Relaxed structures from a DFT study of Sc at the coincidence interface of Al(111) with Ti-terminated TiN(111)

They can include metastable forms and reference structures, such as a clean host or a free molecule. Learned potentials proposed many of the starting structures, and made any amorphous part.

A periodic cell (255 Al and 1 Sc atoms), relaxed in r2SCAN:
256
Lattice="15.9786 0 0 0 15.9786 0 0 0 15.9786" pbc="T T T"
Al 0.008 0 0.001
Al 3.994 0 0.001
Al 7.979 0 0.001
Sc 11.983 0 0.001
Al 2.006 1.997 0.001
Al 5.981 1.997 0.001
Al 9.957 2.022 0
Al 14.009 2.022 0
Al 0.011 4.003 0.003
Al 3.994 3.995 0.001
Al 7.977 4.003 0.003
Al 11.983 4.002 0.002
Al 2 5.994 0.001
Al 5.987 5.994 0.001
Al 9.984 6 0.002
Al 13.982 6 0.002
Al 0.003 7.989 0.001
Al 3.994 7.99 0.001
Al 7.984 7.989 0.001
Al 11.983 7.989 0.001
Al 2 9.985 0
Al 5.987 9.985 0
Al 9.984 9.979 -0.001
Al 13.982 9.979 -0.001
Al 3.994 11.984 0
Al 11.983 11.977 -0.001
Al 2.006 13.982 0
Al 5.981 13.981 0
Al 9.957 13.957 0.001
Al 14.009 13.957 0.001
Al 2.006 0.001 1.998
Al 5.981 0.001 1.998
Al 9.957 0 2.023
Al 14.009 0 2.023
Al 0.015 1.998 1.998
Al 3.994 2.002 2.002
Al 7.972 1.998 1.998
Al 11.983 2.029 2.03
Al 1.999 3.996 1.998
Al 5.988 3.996 1.998
Al 9.982 4.009 2.001
Al 13.984 4.009 2.001
Al 0.002 5.996 1.998
Al 3.994 5.993 1.999
Al 7.985 5.996 1.998
Al 11.983 6.001 1.999
Al 1.997 7.989 1.999
Al 5.99 7.989 1.999
Al 9.984 7.988 2.001
Al 13.982 7.988 2.001
Al 0.003 9.986 2
Al 3.994 9.987 1.998
Al 7.984 9.986 2
Al 11.983 9.975 1.998
Al 1.998 11.983 1.996
Al 5.989 11.983 1.996
Al 9.982 11.973 2.001
Al 13.984 11.973 2.001
Al 0.012 13.979 2.001
Al 3.994 13.983 1.997
Al 7.975 13.979 2.001
Al 11.983 13.954 2.026
Al 0.01 0.003 4.003
Al 3.994 0.001 3.996
Al 7.977 0.003 4.003
Al 11.983 0.002 4.002
Al 1.999 1.998 3.996
Al 5.988 1.998 3.996
Al 9.982 2.001 4.01
Al 13.984 2.001 4.01
Al 3.994 3.996 3.996
Al 7.989 3.995 3.995
Al 11.983 4.007 4.007
Al 15.977 3.995 3.995
Al 1.996 5.992 3.995
Al 5.992 5.992 3.995
Al 9.986 5.996 3.999
Al 13.98 5.996 3.999
Al -0.001 7.99 3.999
Al 3.994 7.992 3.996
Al 7.988 7.99 3.999
Al 11.983 7.99 4
Al 1.994 9.989 3.997
Al 5.994 9.989 3.997
Al 9.985 9.985 3.999
Al 13.981 9.985 3.999
Al -0.001 11.984 3.996
Al 3.994 11.981 3.998
Al 7.988 11.983 3.996
Al 11.983 11.975 4.004
Al 1.998 13.983 3.996
Al 5.989 13.983 3.996
Al 9.982 13.979 4.006
Al 13.984 13.979 4.006
Al 2 0.001 5.995
Al 5.987 0.001 5.995
Al 9.984 0.001 6
Al 13.982 0.001 6
Al 0.002 1.998 5.997
Al 3.994 1.999 5.994
Al 7.985 1.998 5.997
Al 11.983 1.999 6.002
Al 1.996 3.994 5.992
Al 5.992 3.994 5.992
Al 9.986 3.999 5.996
Al 13.98 3.999 5.996
Al 3.994 5.995 5.996
Al 7.99 5.992 5.993
Al 11.983 5.999 5.999
Al 15.976 5.992 5.993
Al 1.996 7.991 5.994
Al 5.991 7.991 5.994
Al 9.984 7.99 5.993
Al 13.982 7.99 5.993
Al -0.001 9.987 5.992
Al 3.994 9.985 5.995
Al 7.989 9.987 5.992
Al 11.983 9.982 5.997
Al 1.994 11.982 5.991
Al 5.994 11.982 5.991
Al 9.985 11.98 5.995
Al 13.981 11.98 5.995
Al 0.003 13.98 5.993
Al 3.994 13.981 5.993
Al 7.984 13.98 5.993
Al 11.983 13.981 6.004
Al 0.003 0 7.99
Al 3.994 0 7.99
Al 7.984 0 7.99
Al 11.983 0 7.99
Al 1.997 1.999 7.99
Al 5.99 1.999 7.99
Al 9.984 2.001 7.988
Al 13.982 2.001 7.988
Al 0 3.998 7.991
Al 3.994 3.996 7.992
Al 7.988 3.998 7.991
Al 11.983 4 7.991
Al 1.996 5.994 7.991
Al 5.991 5.994 7.991
Al 9.984 5.993 7.99
Al 13.982 5.993 7.99
Al -0.001 7.99 7.99
Al 3.994 7.989 7.99
Al 7.988 7.99 7.99
Al 11.983 7.99 7.99
Al 1.996 9.985 7.989
Al 5.991 9.985 7.989
Al 9.984 9.986 7.989
Al 13.982 9.986 7.989
Al -0.001 11.981 7.989
Al 3.994 11.983 7.988
Al 7.988 11.981 7.989
Al 11.983 11.979 7.989
Al 1.997 13.98 7.99
Al 5.99 13.98 7.99
Al 9.984 13.978 7.991
Al 13.982 13.978 7.991
Al 2 -0.001 9.985
Al 5.987 -0.001 9.985
Al 9.984 -0.001 9.979
Al 13.982 -0.001 9.979
Al 0.003 1.999 9.987
Al 3.994 1.998 9.987
Al 7.984 1.999 9.987
Al 11.983 1.998 9.976
Al 1.994 3.997 9.989
Al 5.994 3.997 9.989
Al 9.985 3.999 9.985
Al 13.981 3.999 9.985
Al -0.001 5.992 9.988
Al 3.994 5.994 9.985
Al 7.989 5.992 9.988
Al 11.983 5.997 9.983
Al 1.996 7.988 9.986
Al 5.991 7.988 9.986
Al 9.984 7.989 9.986
Al 13.982 7.989 9.986
Al 3.994 9.984 9.984
Al 7.99 9.987 9.987
Al 11.983 9.98 9.981
Al 15.976 9.987 9.987
Al 1.996 11.985 9.987
Al 5.992 11.985 9.987
Al 9.986 11.98 9.983
Al 13.98 11.981 9.984
Al 0.002 13.981 9.983
Al 3.994 13.98 9.986
Al 7.985 13.981 9.983
Al 11.983 13.98 9.978
Al 3.994 -0.001 11.984
Al 11.983 -0.001 11.978
Al 1.998 1.996 11.984
Al 5.989 1.996 11.983
Al 9.982 2 11.974
Al 13.984 2 11.974
Al -0.001 3.995 11.984
Al 3.994 3.998 11.982
Al 7.988 3.996 11.984
Al 11.983 4.004 11.976
Al 1.994 5.99 11.982
Al 5.994 5.99 11.982
Al 9.985 5.995 11.98
Al 13.981 5.995 11.98
Al -0.001 7.989 11.981
Al 3.994 7.987 11.983
Al 7.988 7.989 11.981
Al 11.983 7.989 11.98
Al 1.996 9.987 11.985
Al 5.992 9.987 11.985
Al 9.986 9.983 11.981
Al 13.98 9.983 11.981
Al 3.994 11.983 11.983
Al 7.989 11.984 11.984
Al 11.983 11.973 11.973
Al 15.977 11.984 11.984
Al 1.999 13.981 11.983
Al 5.988 13.981 11.983
Al 9.982 13.979 11.97
Al 13.984 13.979 11.97
Al 0.01 15.976 11.977
Al 7.977 15.976 11.977
Al 2.006 0 13.982
Al 5.981 0 13.982
Al 9.957 0.001 13.957
Al 14.009 0.001 13.957
Al 0.012 2.001 13.979
Al 3.994 1.996 13.983
Al 7.975 2.001 13.979
Al 11.983 2.025 13.954
Al 1.998 3.996 13.983
Al 5.989 3.996 13.983
Al 9.982 4.006 13.979
Al 13.984 4.005 13.979
Al 0.003 5.993 13.98
Al 3.994 5.992 13.981
Al 7.984 5.993 13.98
Al 11.983 6.003 13.981
Al 1.997 7.99 13.981
Al 5.99 7.99 13.981
Al 9.984 7.991 13.979
Al 13.982 7.991 13.979
Al 0.002 9.983 13.982
Al 3.994 9.986 13.981
Al 7.985 9.983 13.982
Al 11.983 9.978 13.98
Al 1.999 11.983 13.982
Al 5.988 11.983 13.982
Al 9.982 11.97 13.979
Al 13.984 11.97 13.979
Al 11.983 13.95 13.95
Al 0.015 13.981 13.982
Al 3.994 13.977 13.978
Al 7.972 13.981 13.981
Al 0.01 11.976 15.977
Al 7.977 11.976 15.977

A periodic cell (256 Al and 1 Sc atoms), relaxed in r2SCAN:
257
Lattice="15.9786 0 0 0 15.9786 0 0 0 15.9786" pbc="T T T"
Al 1.986 2 0.033
Al 9.955 2 0.005
Al 3.979 4.037 0.032
Al 7.986 4.004 0.012
Al 11.941 4.003 0.023
Al 15.956 4.04 0.044
Al 5.981 6.005 0.012
Al 9.967 5.999 0.006
Al 13.95 6.015 0.022
Al 3.974 8 0.011
Al 7.971 7.994 0.005
Al 11.961 7.996 0.008
Al 15.959 8.004 0.016
Al 1.978 9.985 0.006
Al 5.972 9.988 0.01
Al 9.965 9.987 0.007
Al 13.96 9.986 0.014
Al 3.97 11.973 0.012
Al 7.974 11.98 0.006
Al 11.96 11.976 0.008
Al 15.959 11.968 0.016
Al 5.981 13.964 0.013
Al 9.967 13.972 0.005
Al 13.949 13.957 0.02
Al 3.975 15.938 0.031
Al 15.958 15.932 0.04
Al 7.987 15.97 0.011
Al 11.941 15.969 0.02
Al 6.058 1.997 0.084
Al 13.872 1.997 0.1
Al 3.987 1.998 1.999
Al 7.991 1.998 2.024
Al 11.933 1.996 2.032
Al 15.952 1.998 2.005
Al 1.98 3.998 2.01
Al 5.978 4.008 2.013
Al 9.962 4.001 2.005
Al 13.953 4.009 2.021
Al 3.974 6.004 2.007
Al 7.971 5.998 2.001
Al 11.961 6.001 2.003
Al 15.959 6.009 2.011
Al 1.975 7.989 1.996
Al 5.971 7.998 2.005
Al 9.968 7.994 2.001
Al 13.96 8.001 2.008
Al 3.974 9.987 2.003
Al 7.971 9.987 2.002
Al 11.959 9.987 2
Al 15.961 9.986 2.003
Al 1.977 11.982 1.995
Al 5.973 11.974 2.003
Al 9.966 11.98 1.998
Al 13.958 11.972 2.006
Al 3.97 13.965 2.004
Al 7.974 13.971 1.997
Al 11.96 13.97 2.001
Al 15.959 13.961 2.01
Al 1.981 15.971 2.007
Al 5.979 15.964 2.011
Al 9.961 15.968 2.002
Al 13.953 15.963 2.022
Al 1.981 1.996 3.992
Al 5.977 1.996 3.992
Al 9.96 1.996 3.992
Al 13.954 1.996 3.992
Al 3.977 3.996 3.991
Al 7.972 4.003 3.993
Al 11.957 4.006 3.992
Al 15.957 3.998 3.99
Al 1.978 5.999 3.992
Al 5.972 6.003 3.995
Al 9.965 6 3.994
Al 13.96 6.007 3.993
Al 3.974 7.996 3.994
Al 7.971 7.995 3.994
Al 11.959 7.993 3.994
Al 15.961 7.996 3.993
Al 1.978 9.985 3.992
Al 5.972 9.985 3.992
Al 9.965 9.985 3.992
Al 13.96 9.985 3.992
Al 3.974 11.974 3.99
Al 7.971 11.975 3.99
Al 11.959 11.977 3.991
Al 15.961 11.974 3.992
Al 1.978 13.971 3.993
Al 5.972 13.967 3.989
Al 9.965 13.971 3.99
Al 13.96 13.963 3.991
Al 3.977 15.974 3.993
Al 7.972 15.967 3.991
Al 11.957 15.964 3.992
Al 15.957 15.973 3.994
Al 3.987 1.994 5.985
Al 7.991 1.994 5.96
Al 11.933 1.995 5.952
Al 15.952 1.994 5.979
Al 1.981 3.999 5.978
Al 5.979 4.006 5.973
Al 9.961 4.002 5.982
Al 13.953 4.007 5.963
Al 3.97 6.005 5.98
Al 7.974 5.999 5.987
Al 11.96 6.001 5.983
Al 15.959 6.009 5.975
Al 1.977 7.988 5.989
Al 5.973 7.996 5.981
Al 9.966 7.991 5.987
Al 13.958 7.998 5.979
Al 3.974 9.983 5.981
Al 7.971 9.983 5.982
Al 11.959 9.984 5.984
Al 15.961 9.985 5.981
Al 1.975 11.981 5.988
Al 5.971 11.972 5.979
Al 9.968 11.976 5.983
Al 13.96 11.969 5.976
Al 3.974 13.966 5.977
Al 7.971 13.972 5.983
Al 11.961 13.969 5.981
Al 15.959 13.961 5.973
Al 1.98 15.972 5.974
Al 5.978 15.962 5.972
Al 9.962 15.969 5.979
Al 13.953 15.961 5.963
Al 6.058 1.995 7.9
Al 13.872 1.994 7.885
Al 15.958 4.038 7.944
Al 15.956 15.93 7.94
Al 1.986 1.992 7.951
Al 9.955 1.992 7.979
Al 3.975 4.032 7.953
Al 7.987 4 7.973
Al 11.941 4.001 7.965
Al 1.977 5.982 7.995
Al 5.981 6.006 7.971
Al 9.967 5.998 7.979
Al 13.949 6.013 7.964
Al 3.97 7.997 7.972
Al 7.974 7.99 7.978
Al 11.96 7.994 7.977
Al 15.959 8.003 7.968
Al 1.978 9.986 7.978
Al 5.972 9.982 7.974
Al 9.965 9.983 7.978
Al 13.96 9.984 7.97
Al 3.974 11.97 7.973
Al 7.971 11.976 7.979
Al 11.961 11.974 7.976
Al 15.959 11.966 7.968
Al 1.977 13.988 7.995
Al 5.981 13.965 7.972
Al 9.967 13.971 7.978
Al 13.95 13.956 7.963
Al 3.979 15.933 7.952
Al 7.986 15.966 7.973
Al 11.941 15.968 7.961
Al 4.143 1.997 9.7
Al 15.811 1.997 9.671
Al 13.91 4.047 9.931
Al 3.975 6.024 9.945
Al 15.958 6.033 9.939
Al 3.979 13.945 9.94
Al 15.956 13.933 9.937
Al 6.017 15.941 9.948
Al 13.911 15.92 9.927
Al 9.953 -0.001 9.985
Al 7.961 1.995 9.983
Al 11.94 1.995 9.964
Al 6.018 4.022 9.955
Al 9.955 3.994 9.983
Al 7.987 6.004 9.977
Al 11.941 6.013 9.976
Al 1.981 8 9.978
Al 5.979 8.004 9.971
Al 9.961 7.995 9.975
Al 13.953 8.014 9.97
Al 3.977 9.986 9.981
Al 7.972 9.984 9.974
Al 11.957 9.986 9.971
Al 15.957 9.987 9.98
Al 1.98 11.967 9.979
Al 5.978 11.965 9.97
Al 9.962 11.972 9.976
Al 13.953 11.956 9.968
Al 7.986 13.966 9.973
Al 11.941 13.954 9.975
Al 2.002 0.085 10.071
Al 1.997 3.907 10.07
Al 0.801 1.996 11.981
Al 3.14 1.996 11.982
Al 5.943 1.996 11.981
Al 9.95 1.996 11.982
Sc 14.015 1.996 11.982
Al 7.961 3.994 11.982
Al 11.94 4.013 11.982
Al 4.143 4.277 11.98
Al 15.812 4.306 11.98
Al 1.986 6.026 11.985
Al 9.955 5.998 11.985
Al 6.058 6.077 11.982
Al 13.872 6.093 11.983
Al 3.987 7.992 11.984
Al 7.991 8.017 11.983
Al 11.933 8.025 11.982
Al 15.952 7.998 11.984
Al 1.981 9.985 11.981
Al 5.977 9.985 11.981
Al 9.96 9.985 11.982
Al 13.954 9.985 11.981
Al 11.933 11.945 11.981
Al 3.987 11.978 11.979
Al 7.991 11.953 11.98
Al 15.952 11.972 11.979
Al 1.986 13.944 11.978
Al 6.058 13.893 11.98
Al 13.872 13.877 11.98
Al 9.955 13.972 11.978
Al 4.143 15.693 11.982
Al 15.811 15.664 11.983
Al 7.961 15.976 11.981
Al 11.94 15.957 11.98
Al 1.997 0.085 13.893
Al 2.002 3.906 13.892
Al 7.961 1.997 13.98
Al 11.94 1.997 13.999
Al 6.017 4.029 14.015
Al 9.953 3.992 13.978
Al 13.911 4.05 14.036
Al 3.979 6.025 14.023
Al 7.986 6.005 13.99
Al 11.941 6.016 13.988
Al 15.956 6.037 14.026
Al 1.98 8.003 13.984
Al 5.978 8.005 13.993
Al 9.962 7.998 13.987
Al 13.953 8.014 13.995
Al 3.977 9.984 13.982
Al 7.972 9.986 13.989
Al 11.957 9.985 13.992
Al 15.957 9.983 13.983
Al 1.981 11.971 13.984
Al 5.979 11.966 13.992
Al 9.961 11.975 13.988
Al 13.953 11.956 13.993
Al 3.975 13.946 14.018
Al 15.958 13.937 14.024
Al 7.987 13.966 13.985
Al 11.941 13.958 13.987
Al 6.018 15.948 14.008
Al 13.91 15.924 14.032
Al 9.955 15.976 13.98
Al 4.143 1.995 14.263
Al 15.812 1.994 14.291
Al 1.977 5.982 15.968
Al 1.977 13.988 15.968

A periodic cell (76 Al, 36 N, 1 Sc and 48 Ti atoms), relaxed in r2SCAN with the first 37 atoms held:
161
Lattice="9.8873 2.4465 0 -7.0623 7.3394 0 0 0 23.5013" pbc="T T T"
N 0.51 1.651 18.989
N 8.289 2.084 19.009
N -2.309 2.472 18.959
N 5.453 2.889 18.996
N 2.589 3.69 18.996
N -0.232 4.516 18.959
N -3.041 5.292 18.959
N 4.726 5.708 18.989
N -5.85 6.094 19.009
N 1.867 6.548 19.009
N -0.931 7.368 18.989
N -3.736 8.148 18.996
Ti -0.648 2.906 20.138
Ti -3.495 3.637 20.138
Ti -1.439 5.737 20.138
Ti 3.514 6.868 20.136
Ti -6.95 7.361 20.136
Ti 0.68 7.838 20.136
Ti 4.964 1.277 20.159
Ti 2.175 2.038 20.159
Ti 7.121 3.331 20.173
Ti 4.229 4.073 20.159
Ti 1.371 4.913 20.173
Ti -4.187 6.482 20.173
Al 6.525 2.104 22.445
Al 3.789 2.462 22.415
Al 0.879 2.618 22.442
Al 5.379 4.905 22.442
Al 2.732 5.011 22.445
Al -1.953 7.204 22.442
Al -4.951 7.612 22.445
Al -1.913 2.465 22.463
Al -0.424 4.862 22.463
Al -3.245 4.953 22.463
Al 9.144 2.446 22.593
Al 1.126 7.108 22.593
Al 3.923 7.619 22.593
Al -0.492 1.68 1.293
Al 2.341 1.708 1.29
Al 5.15 1.665 1.283
Al -1.885 4.127 1.28
Al 0.975 4.131 1.27
Al 3.791 4.12 1.291
Al 6.574 4.096 1.279
Al -6.148 6.626 1.341
Al -3.327 6.602 1.265
Al -0.466 6.56 1.284
Al 2.408 6.562 1.347
Al 5.187 6.59 1.3
Al 0.901 8.978 1.34
Al 0.919 0.901 3.608
Al -0.491 3.332 3.565
Al 2.336 3.336 3.604
Al 5.14 3.334 3.587
Al 7.956 3.338 3.58
Al -4.716 5.803 3.58
Al -1.907 5.785 3.561
Al 0.928 5.767 3.583
Al 3.759 5.778 3.604
Al 6.568 5.782 3.578
Al -3.32 8.237 3.595
Al -0.518 8.222 3.588
Al 2.327 8.239 3.598
Al 0.886 7.428 5.843
Al -1.942 2.545 5.89
Al 6.522 2.539 5.885
Al 0.881 2.56 5.9
Al 3.734 2.561 5.931
Al 9.358 2.563 5.863
Al -3.328 4.994 5.898
Al -0.525 4.983 5.867
Al 2.322 4.975 5.904
Al 5.144 5.002 5.916
Al -4.737 7.449 5.905
Al -1.934 7.429 5.901
Al 3.742 7.446 5.856
Al -6.224 6.638 8.12
Al 2.33 6.662 8.091
Al 0.849 9.044 8.107
Al -0.616 1.736 8.21
Al 0.868 4.238 8.21
Al 6.531 4.18 8.232
Al -0.498 6.584 8.164
Al 5.146 6.687 8.206
Al 5.146 1.691 8.27
Sc 2.256 1.803 8.282
Al -1.963 4.196 8.261
Al 3.776 4.253 8.27
Al -3.345 6.642 8.257
Al 0.508 1.592 10.65
Al -2.278 2.48 10.639
Al 5.477 2.952 10.644
Al 2.534 3.67 10.618
Al -0.284 4.535 10.649
Al -3.033 5.264 10.649
Al 8.327 2.082 10.682
Al 4.693 5.699 10.659
Al -5.802 6.078 10.665
Al 1.868 6.523 10.677
Al -0.878 7.427 10.662
Al -3.633 8.105 10.653
Ti 0.039 0.009 12.874
Ti 4.981 1.25 12.865
Ti 2.157 2.044 12.851
Ti -0.669 2.866 12.865
Ti 7.096 3.28 12.874
Ti -3.504 3.678 12.871
Ti 4.255 4.088 12.856
Ti 1.437 4.898 12.862
Ti -1.385 5.733 12.874
Ti -4.2 6.535 12.873
Ti 3.556 6.941 12.875
Ti 0.739 7.764 12.877
N 1.684 0.418 14.035
N -1.142 1.236 14.029
N 6.626 1.651 14.035
N 3.795 2.461 14.034
N 0.975 3.27 14.029
N -1.853 4.092 14.025
N 5.909 4.496 14.029
N -4.681 4.901 14.029
N 3.082 5.312 14.031
N 0.264 6.132 14.029
N -2.557 6.952 14.032
N 2.384 8.167 14.035
Ti 3.325 0.83 15.244
Ti 0.503 1.644 15.242
Ti 8.273 2.055 15.247
Ti -2.322 2.46 15.243
Ti 5.446 2.87 15.246
Ti 2.616 3.684 15.242
Ti -0.209 4.504 15.243
Ti -3.036 5.313 15.244
Ti 4.734 5.718 15.243
Ti -5.858 6.123 15.248
Ti 1.908 6.539 15.245
Ti -0.913 7.358 15.246
N 0.034 0.012 16.513
N 4.971 1.243 16.514
N 2.149 2.05 16.513
N -0.675 2.868 16.502
N 7.092 3.281 16.51
N -3.508 3.68 16.502
N 4.258 4.09 16.513
N 1.434 4.908 16.508
N -1.388 5.727 16.503
N -4.21 6.534 16.509
N 3.552 6.942 16.513
N 0.733 7.768 16.514
Ti -1.145 1.235 17.781
Ti 6.622 1.66 17.779
Ti 3.791 2.462 17.779
Ti 0.969 3.273 17.776
Ti -1.859 4.093 17.765
Ti 5.905 4.5 17.776
Ti -4.692 4.901 17.782
Ti 3.07 5.315 17.778
Ti 0.259 6.14 17.781
Ti -2.563 6.95 17.776
Ti -5.382 7.75 17.779
Ti 2.378 8.169 17.786

A periodic cell (76 Al, 36 N, 1 Sc and 48 Ti atoms), relaxed in r2SCAN with the first 37 atoms held:
161
Lattice="9.8873 2.4465 0 -7.0623 7.3394 0 0 0 23.5013" pbc="T T T"
N 0.51 1.651 18.989
N 8.289 2.084 19.009
N -2.309 2.472 18.959
N 5.453 2.889 18.996
N 2.589 3.69 18.996
N -0.232 4.516 18.959
N -3.041 5.292 18.959
N 4.726 5.708 18.989
N -5.85 6.094 19.009
N 1.867 6.548 19.009
N -0.931 7.368 18.989
N -3.736 8.148 18.996
Ti -0.648 2.906 20.138
Ti -3.495 3.637 20.138
Ti -1.439 5.737 20.138
Ti 3.514 6.868 20.136
Ti -6.95 7.361 20.136
Ti 0.68 7.838 20.136
Ti 4.964 1.277 20.159
Ti 2.175 2.038 20.159
Ti 7.121 3.331 20.173
Ti 4.229 4.073 20.159
Ti 1.371 4.913 20.173
Ti -4.187 6.482 20.173
Al 6.525 2.104 22.445
Al 3.789 2.462 22.415
Al 0.879 2.618 22.442
Al 5.379 4.905 22.442
Al 2.732 5.011 22.445
Al -1.953 7.204 22.442
Al -4.951 7.612 22.445
Al -1.913 2.465 22.463
Al -0.424 4.862 22.463
Al -3.245 4.953 22.463
Al 9.144 2.446 22.593
Al 1.126 7.108 22.593
Al 3.923 7.619 22.593
Al -0.504 1.664 1.289
Al 2.331 1.691 1.28
Al 5.142 1.651 1.278
Al -1.901 4.116 1.285
Al 0.96 4.115 1.266
Al 3.778 4.1 1.286
Al 6.561 4.082 1.279
Al -0.48 6.543 1.284
Al 2.396 6.549 1.347
Al -6.155 6.61 1.346
Al -3.329 6.588 1.273
Al 5.176 6.578 1.302
Al 0.89 8.962 1.341
Al 0.904 0.884 3.6
Al -0.506 3.305 3.568
Al 2.318 3.308 3.588
Al 5.125 3.316 3.585
Al 7.943 3.319 3.583
Al 0.9 5.74 3.572
Al -4.743 5.778 3.603
Al -1.926 5.766 3.579
Al 3.733 5.756 3.599
Al 6.551 5.763 3.572
Al -3.339 8.228 3.598
Al -0.543 8.202 3.587
Al 2.303 8.211 3.6
Al 0.852 7.397 5.838
Al -1.952 2.536 5.899
Al 0.877 2.53 5.916
Al 3.691 2.534 5.944
Al 6.495 2.541 5.889
Al 9.32 2.54 5.858
Al -0.546 4.949 5.876
Al -3.355 4.967 5.903
Al 2.294 4.951 5.871
Al 5.123 4.967 5.894
Al -4.791 7.435 5.908
Al -1.962 7.43 5.908
Al 3.711 7.415 5.865
Al -6.309 6.638 8.1
Al -0.499 6.564 8.147
Al 2.286 6.6 8.076
Al 0.831 9.027 8.096
Al -0.642 1.723 8.222
Al 6.492 4.133 8.232
Al 0.886 4.166 8.216
Al 3.713 4.205 8.241
Al 5.104 6.596 8.183
Al 5.091 1.725 8.261
Al 2.199 1.774 8.308
Al -1.942 4.147 8.279
Sc -3.442 6.628 8.306
Al -2.286 2.451 10.641
Al 2.539 3.689 10.639
Al -5.723 6.054 10.611
Al -1.005 7.38 10.639
Al 3.36 0.911 10.668
Al 0.511 1.621 10.662
Al 8.339 2.075 10.656
Al 5.499 2.94 10.659
Al -0.232 4.513 10.655
Al -2.979 5.176 10.683
Al 4.707 5.665 10.662
Al 1.856 6.554 10.661
Ti 4.981 1.258 12.875
Ti 2.153 2.055 12.864
Ti -0.67 2.869 12.874
Ti 7.104 3.284 12.873
Ti -3.504 3.677 12.879
Ti 4.261 4.089 12.867
Ti 1.45 4.908 12.869
Ti -1.372 5.727 12.885
Ti -4.186 6.546 12.863
Ti 3.568 6.95 12.856
Ti -7.009 7.349 12.854
Ti 0.732 7.77 12.855
N 1.69 0.419 14.031
N -1.133 1.234 14.027
N 6.63 1.653 14.033
N 3.796 2.465 14.04
N 0.975 3.278 14.034
N -1.851 4.092 14.03
N 5.913 4.495 14.035
N -4.676 4.91 14.028
N 3.09 5.32 14.03
N 0.274 6.138 14.029
N -2.552 6.954 14.036
N 2.386 8.17 14.02
Ti 3.327 0.831 15.247
Ti 0.505 1.645 15.244
Ti 8.277 2.055 15.24
Ti -2.319 2.461 15.246
Ti 5.448 2.872 15.249
Ti 2.619 3.687 15.248
Ti -0.204 4.505 15.246
Ti -3.031 5.316 15.245
Ti 4.735 5.722 15.245
Ti -5.854 6.128 15.24
Ti 1.912 6.545 15.24
Ti -0.906 7.361 15.246
N 0.036 0.013 16.51
N 4.973 1.244 16.515
N 2.151 2.052 16.514
N -0.673 2.869 16.503
N 7.096 3.28 16.509
N -3.505 3.682 16.503
N 4.261 4.093 16.514
N 1.436 4.913 16.509
N -1.386 5.73 16.503
N -4.209 6.535 16.509
N 3.555 6.945 16.51
N 0.736 7.77 16.512
Ti -1.144 1.235 17.78
Ti 6.623 1.661 17.779
Ti 3.792 2.463 17.781
Ti 0.97 3.274 17.776
Ti -1.858 4.092 17.767
Ti 5.905 4.5 17.777
Ti -4.691 4.902 17.781
Ti 3.071 5.315 17.779
Ti 0.26 6.141 17.781
Ti -2.563 6.952 17.777
Ti -5.381 7.752 17.779
Ti 2.379 8.171 17.782
